Relaxed structures: Pm-3m CuAu3(100) on Fm-3m TiN(100)

5 cells of CuAu3(100) on 9 of TiN(100), with [02-1] along [011]; the film is strained by +0.4% and +0.4% in the plane and −0.4% along its normal. The learned potential PET-MAD placed the film on the substrate, for up to three pairs of terminations. DFT then relaxed up to 6 Å on each side of the interface, with the rest of the substrate held and the rest of the film rigid, and the same atoms of each slab alone.

The interface (45 Au, 15 Cu, 54 N and 54 Ti atoms), relaxed in r2SCAN+rVV10:
168
Lattice="8.9787 0 0 0 8.9787 0 0 0 36" pbc="T T F"
N 0.001 0 6.5
N 2.994 0 6.5
N 5.987 0 6.5
N 0.001 2.993 6.5
N 2.994 2.993 6.5
N 5.987 2.993 6.5
N 0.001 5.985 6.5
N 2.994 5.985 6.5
N 5.987 5.985 6.5
Ti 1.496 1.494 6.683
Ti 4.489 1.494 6.683
Ti 7.482 1.494 6.683
Ti 1.496 4.487 6.683
Ti 4.489 4.487 6.683
Ti 7.482 4.487 6.683
Ti 1.496 7.48 6.683
Ti 4.489 7.48 6.683
Ti 7.482 7.48 6.683
N 1.496 1.495 8.663
N 4.489 1.495 8.663
N 7.482 1.495 8.663
Ti 2.991 2.991 8.684
Ti 5.984 2.991 8.684
Ti 8.976 2.991 8.684
N 1.496 4.488 8.663
N 4.489 4.488 8.663
N 7.482 4.488 8.663
Ti 2.991 5.984 8.684
Ti 5.984 5.984 8.684
Ti 8.976 5.984 8.684
N 1.496 7.481 8.663
N 4.489 7.481 8.663
N 7.482 7.481 8.663
Ti 2.991 8.977 8.684
Ti 5.984 8.977 8.684
Ti 8.976 8.977 8.684
Ti 1.494 1.496 10.764
Ti 4.487 1.496 10.764
Ti 7.48 1.496 10.764
N -0.001 2.992 10.793
N 2.992 2.992 10.793
N 5.985 2.992 10.793
Ti 1.494 4.489 10.764
Ti 4.487 4.489 10.764
Ti 7.48 4.489 10.764
N -0.001 5.984 10.793
N 2.992 5.984 10.793
N 5.985 5.984 10.793
Ti 1.494 7.482 10.764
Ti 4.487 7.482 10.764
Ti 7.48 7.482 10.764
N -0.001 8.977 10.793
N 2.992 8.977 10.793
N 5.985 8.977 10.793
N 1.494 1.495 12.849
N 4.487 1.496 12.846
N 7.48 1.496 12.849
Ti 5.984 0.001 12.886
Ti 2.99 2.989 12.885
Ti 5.983 2.993 12.888
Ti 8.976 2.997 12.889
N 1.494 4.49 12.865
N 4.487 4.489 12.86
N 7.48 4.49 12.875
Ti 2.988 5.985 12.896
Ti 5.986 5.985 12.898
Ti 8.976 5.985 12.901
N 1.494 7.48 12.876
N 4.487 7.48 12.861
N 7.479 7.48 12.866
Ti 2.991 8.977 12.89
Ti 8.978 8.972 12.889
Ti 1.487 1.49 14.941
Ti 4.487 1.494 14.941
Ti 7.487 1.498 14.942
N 5.986 0.004 15.016
N 2.987 2.986 15.016
N 5.981 2.994 15.009
N 8.973 2.998 15.013
Ti 1.493 4.492 14.966
Ti 4.477 4.493 14.964
Ti 7.471 4.502 14.987
N 2.993 5.987 15.036
N 5.978 5.983 15.039
N 8.975 5.985 15.046
Ti 1.5 7.466 14.986
Ti 4.492 7.477 14.965
Ti 7.48 7.48 14.97
N 0 8.97 15.017
N 2.991 8.976 15.013
Ti 8.976 0.046 17.036
N 1.47 1.49 17.015
N 4.487 1.494 17.021
N 7.501 1.501 17.015
Ti 0.002 2.939 17.028
Ti 3.034 0.014 17.053
Ti 5.992 0.045 17.054
Ti 2.983 2.946 17.056
Ti 5.939 2.977 17.052
N 1.506 4.51 17.074
N 4.48 4.455 17.064
Ti 3.013 5.949 17.07
Ti 5.944 6.017 17.064
Ti 8.971 5.987 17.069
N 4.496 7.516 17.064
N 7.465 7.456 17.082
N 7.462 4.507 17.173
N 1.504 7.463 17.185
Cu 7.564 4.285 19.122
Cu 1.456 7.634 19.156
Au 1.244 3.771 19.444
Au 7.673 8.271 19.448
Au 2.718 0.913 19.646
Au 4.353 6.026 19.59
Au 6.138 2.161 19.667
Cu 8.884 1.567 19.792
Cu 3.781 3.358 19.773
Cu 5.099 8.683 19.784
Au 8.919 6.011 20.61
Au 6.268 6.891 21.534
Au 0.769 8.602 21.522
Au 8.047 3.453 21.56
Au 5.394 4.259 21.601
Au 2.562 5.134 21.589
Au 3.425 7.799 21.594
Au 7.111 0.62 21.825
Au 4.408 1.539 21.824
Au 1.691 2.424 21.823
Cu 3.52 3.393 23.648
Au 0.755 4.377 23.591
Cu 7.089 5.149 23.581
Au 4.42 6.033 23.594
Cu 1.73 6.898 23.578
Au 8.07 7.655 23.573
Cu 5.295 8.653 23.645
Au 2.548 0.563 23.656
Cu 8.895 1.522 23.658
Au 6.267 2.496 23.659
Au 7.103 0.635 25.636
Au 4.409 1.533 25.636
Au 1.716 2.43 25.636
Au 8.001 3.329 25.636
Au 5.307 4.226 25.636
Au 2.613 5.125 25.636
Au 8.899 6.022 25.636
Au 6.205 6.92 25.636
Au 3.511 7.818 25.636
Au 0.818 8.716 25.636
Au 2.614 0.632 27.613
Au 6.206 2.428 27.613
Au 0.819 4.223 27.613
Au 4.41 6.019 27.613
Au 8.002 7.815 27.613
Cu 8.9 1.533 27.657
Cu 3.513 3.329 27.657
Cu 7.104 5.125 27.657
Cu 1.717 6.921 27.657
Cu 5.308 8.716 27.657
Au 7.107 0.63 29.581
Au 4.413 1.528 29.581
Au 1.72 2.426 29.581
Au 8.004 3.324 29.581
Au 5.311 4.222 29.581
Au 2.617 5.12 29.581
Au 8.903 6.018 29.581
Au 6.208 6.915 29.581
Au 3.515 7.813 29.581
Au 0.821 8.711 29.581

The strained slab of Pm-3m CuAu3(100) alone (45 Au and 15 Cu atoms), relaxed in r2SCAN+rVV10:
60
Lattice="8.9787 0 0 0 8.9787 0 0 0 23.04" pbc="T T F"
Au 2.609 0.632 6.541
Au 6.201 2.428 6.541
Au 0.813 4.224 6.541
Au 4.405 6.019 6.541
Au 7.996 7.815 6.541
Cu 8.894 1.53 6.741
Cu 3.507 3.326 6.741
Cu 7.099 5.122 6.741
Cu 1.711 6.918 6.741
Cu 5.303 8.713 6.741
Au 7.098 0.633 8.561
Au 4.404 1.531 8.561
Au 1.711 2.429 8.561
Au 7.996 3.326 8.561
Au 5.302 4.224 8.561
Au 2.609 5.122 8.561
Au 8.894 6.02 8.561
Au 6.2 6.918 8.561
Au 3.506 7.816 8.561
Au 0.813 8.714 8.561
Cu 8.893 1.532 10.54
Cu 3.506 3.328 10.54
Cu 7.097 5.124 10.54
Cu 1.71 6.919 10.54
Cu 5.301 8.715 10.54
Au 2.608 0.634 10.574
Au 6.2 2.429 10.574
Au 0.812 4.225 10.574
Au 4.404 6.021 10.574
Au 7.995 7.817 10.574
Au 7.097 0.634 12.56
Au 4.403 1.533 12.56
Au 1.71 2.43 12.56
Au 7.995 3.329 12.56
Au 5.301 4.226 12.56
Au 2.608 5.124 12.56
Au 8.893 6.021 12.56
Au 6.199 6.92 12.56
Au 3.506 7.817 12.56
Au 0.812 8.716 12.56
Au 2.609 0.632 14.537
Au 6.2 2.427 14.537
Au 0.813 4.223 14.537
Au 4.404 6.019 14.537
Au 7.996 7.815 14.537
Cu 8.894 1.533 14.581
Cu 3.507 3.329 14.581
Cu 7.098 5.124 14.581
Cu 1.711 6.92 14.581
Cu 5.303 8.716 14.581
Au 7.101 0.63 16.505
Au 4.407 1.528 16.505
Au 1.714 2.426 16.505
Au 7.998 3.324 16.505
Au 5.305 4.221 16.505
Au 2.611 5.119 16.505
Au 8.897 6.017 16.505
Au 6.203 6.915 16.505
Au 3.51 7.813 16.505
Au 0.815 8.711 16.505

The interface (45 Au, 15 Cu, 54 N and 54 Ti atoms), relaxed in r2SCAN+rVV10:
168
Lattice="8.9787 0 0 0 8.9787 0 0 0 38.4" pbc="T T F"
N 0.001 0 7.552
N 2.994 0 7.552
N 5.987 0 7.552
N 0.001 2.993 7.552
N 2.994 2.993 7.552
N 5.987 2.993 7.552
N 0.001 5.985 7.552
N 2.994 5.985 7.552
N 5.987 5.985 7.552
Ti 1.496 1.494 7.734
Ti 4.489 1.494 7.734
Ti 7.482 1.494 7.734
Ti 1.496 4.487 7.734
Ti 4.489 4.487 7.734
Ti 7.482 4.487 7.734
Ti 1.496 7.48 7.734
Ti 4.489 7.48 7.734
Ti 7.482 7.48 7.734
N 1.496 1.495 9.715
N 4.489 1.495 9.715
N 7.482 1.495 9.715
Ti 2.991 2.991 9.735
Ti 5.984 2.991 9.735
Ti 8.976 2.991 9.735
N 1.496 4.488 9.715
N 4.489 4.488 9.715
N 7.482 4.488 9.715
Ti 2.991 5.984 9.735
Ti 5.984 5.984 9.735
Ti 8.976 5.984 9.735
N 1.496 7.481 9.715
N 4.489 7.481 9.715
N 7.482 7.481 9.715
Ti 2.991 8.977 9.735
Ti 5.984 8.977 9.735
Ti 8.976 8.977 9.735
Ti 1.494 1.496 11.815
Ti 4.487 1.496 11.815
Ti 7.48 1.496 11.815
N -0.001 2.992 11.845
N 2.992 2.992 11.845
N 5.985 2.992 11.845
Ti 1.494 4.489 11.815
Ti 4.487 4.489 11.815
Ti 7.48 4.489 11.815
N -0.001 5.984 11.845
N 2.992 5.984 11.845
N 5.985 5.984 11.845
Ti 1.494 7.482 11.815
Ti 4.487 7.482 11.815
Ti 7.48 7.482 11.815
N -0.001 8.977 11.845
N 2.992 8.977 11.845
N 5.985 8.977 11.845
Ti 5.984 0.001 13.947
Ti 8.977 0 13.943
N 1.494 1.497 13.907
N 4.487 1.495 13.91
N 7.481 1.496 13.912
Ti 2.992 2.993 13.94
Ti 5.985 2.992 13.943
Ti 8.976 2.993 13.941
N 1.495 4.489 13.908
N 4.488 4.489 13.911
N 7.481 4.49 13.914
Ti 0 5.986 13.945
Ti 2.99 5.986 13.943
Ti 5.984 5.984 13.944
N 1.495 7.482 13.912
N 4.489 7.482 13.917
N 7.48 7.482 13.92
Ti 2.991 8.978 13.943
Ti 1.496 1.491 16.012
Ti 4.498 1.498 16.017
Ti 7.479 1.492 16.019
Ti 1.491 4.495 16.015
Ti 4.489 4.494 16.018
Ti 7.475 4.491 16.021
Ti 1.494 7.479 16.017
Ti 4.49 7.483 16.023
Ti 7.479 7.481 16.027
N 2.993 0.001 16.075
N 8.978 0 16.08
N -0.001 2.991 16.069
N 2.99 2.993 16.064
N 5.985 2.995 16.079
N 2.991 5.985 16.077
N 5.984 5.987 16.093
N 8.974 5.985 16.082
N 5.985 8.978 16.089
Ti 0.026 -0.001 18.121
Ti 2.998 0.016 18.115
Ti 5.992 0.021 18.127
N 1.493 1.5 18.094
N 4.479 1.495 18.105
N 7.482 1.504 18.114
Ti 0.008 2.977 18.112
Ti 2.985 3 18.107
Ti 5.981 2.999 18.124
N 1.502 4.485 18.096
N 4.486 4.481 18.108
N 7.487 4.489 18.119
Ti 2.968 5.985 18.119
Ti 5.967 5.977 18.136
Ti 8.976 5.965 18.124
N 1.496 7.485 18.111
N 4.482 7.479 18.131
N 7.483 7.487 18.142
Au 7.418 7.11 20.747
Au 8.359 0.844 20.821
Au 5.636 1.782 20.802
Au 6.463 4.444 20.795
Au 3.775 5.418 20.827
Au 1.09 6.211 20.814
Au 4.765 8.095 20.767
Au 2.062 8.947 20.837
Au 2.94 2.688 20.87
Au 0.241 3.514 20.856
Au 3.84 0.855 22.832
Cu 1.124 1.758 22.835
Au 7.409 2.662 22.828
Cu 4.739 3.562 22.804
Cu 8.3 5.37 22.773
Au 5.627 6.268 22.798
Cu 2.932 7.155 22.79
Au 0.225 8.035 22.813
Cu 6.519 8.935 22.755
Au 2.033 4.466 22.86
Au 8.302 0.862 24.823
Au 5.624 1.757 24.828
Au 2.932 2.654 24.833
Au 0.228 3.569 24.832
Au 6.531 4.47 24.82
Au 3.846 5.349 24.825
Au 1.135 6.262 24.831
Au 7.412 7.161 24.824
Au 4.72 8.038 24.827
Au 2.023 8.944 24.822
Au 3.828 0.865 26.827
Cu 1.13 1.765 26.846
Au 7.419 2.661 26.827
Cu 4.722 3.561 26.846
Au 2.032 4.457 26.827
Cu 8.313 5.357 26.846
Au 5.623 6.253 26.827
Cu 2.926 7.152 26.846
Au 0.236 8.048 26.827
Cu 6.518 8.948 26.846
Au 8.317 0.862 28.835
Au 5.624 1.761 28.836
Au 2.93 2.658 28.835
Au 0.237 3.557 28.836
Au 6.521 4.454 28.835
Au 3.829 5.353 28.836
Au 1.134 6.25 28.835
Au 7.42 7.149 28.836
Au 4.726 8.045 28.835
Au 2.033 8.944 28.836
Cu 1.138 1.762 30.655
Cu 4.729 3.557 30.655
Cu 8.321 5.353 30.655
Cu 2.934 7.149 30.655
Cu 6.525 8.945 30.655
Au 3.832 0.861 30.876
Au 7.424 2.657 30.876
Au 2.037 4.452 30.876
Au 5.628 6.248 30.876
Au 0.241 8.044 30.876

The strained slab of Pm-3m CuAu3(100) alone (45 Au and 15 Cu atoms), relaxed in r2SCAN+rVV10:
60
Lattice="8.9787 0 0 0 8.9787 0 0 0 23.04" pbc="T T F"
Au 8.317 0.866 6.522
Au 5.623 1.763 6.521
Au 2.93 2.661 6.522
Au 0.236 3.559 6.521
Au 6.521 4.457 6.522
Au 3.827 5.355 6.521
Au 1.134 6.253 6.522
Au 7.419 7.15 6.521
Au 4.726 8.048 6.522
Au 2.032 8.946 6.521
Cu 1.133 1.765 8.429
Cu 4.725 3.561 8.429
Cu 8.316 5.356 8.429
Cu 2.929 7.152 8.429
Cu 6.52 8.948 8.429
Au 3.827 0.866 8.477
Au 7.418 2.662 8.477
Au 2.031 4.457 8.477
Au 5.622 6.253 8.477
Au 0.235 8.049 8.477
Au 8.315 0.867 10.467
Au 5.622 1.766 10.467
Au 2.928 2.663 10.467
Au 0.234 3.562 10.467
Au 6.519 4.459 10.467
Au 3.826 5.357 10.467
Au 1.132 6.255 10.467
Au 7.417 7.153 10.467
Au 4.724 8.05 10.467
Au 2.03 8.949 10.467
Au 3.827 0.868 12.456
Cu 1.129 1.768 12.475
Au 7.418 2.664 12.456
Cu 4.721 3.564 12.475
Au 2.031 4.46 12.456
Cu 8.312 5.359 12.475
Au 5.622 6.255 12.456
Cu 2.925 7.155 12.475
Au 0.235 8.051 12.456
Cu 6.516 8.951 12.475
Au 8.316 0.865 14.463
Au 5.623 1.764 14.465
Au 2.929 2.661 14.463
Au 0.236 3.56 14.465
Au 6.52 4.457 14.463
Au 3.827 5.356 14.465
Au 1.133 6.252 14.463
Au 7.419 7.151 14.465
Au 4.725 8.048 14.463
Au 2.032 8.947 14.465
Cu 1.137 1.764 16.284
Cu 4.728 3.56 16.284
Cu 8.32 5.356 16.284
Cu 2.933 7.152 16.284
Cu 6.524 8.947 16.284
Au 3.831 0.864 16.505
Au 7.423 2.659 16.505
Au 2.035 4.455 16.505
Au 5.627 6.251 16.505
Au 0.24 8.047 16.505
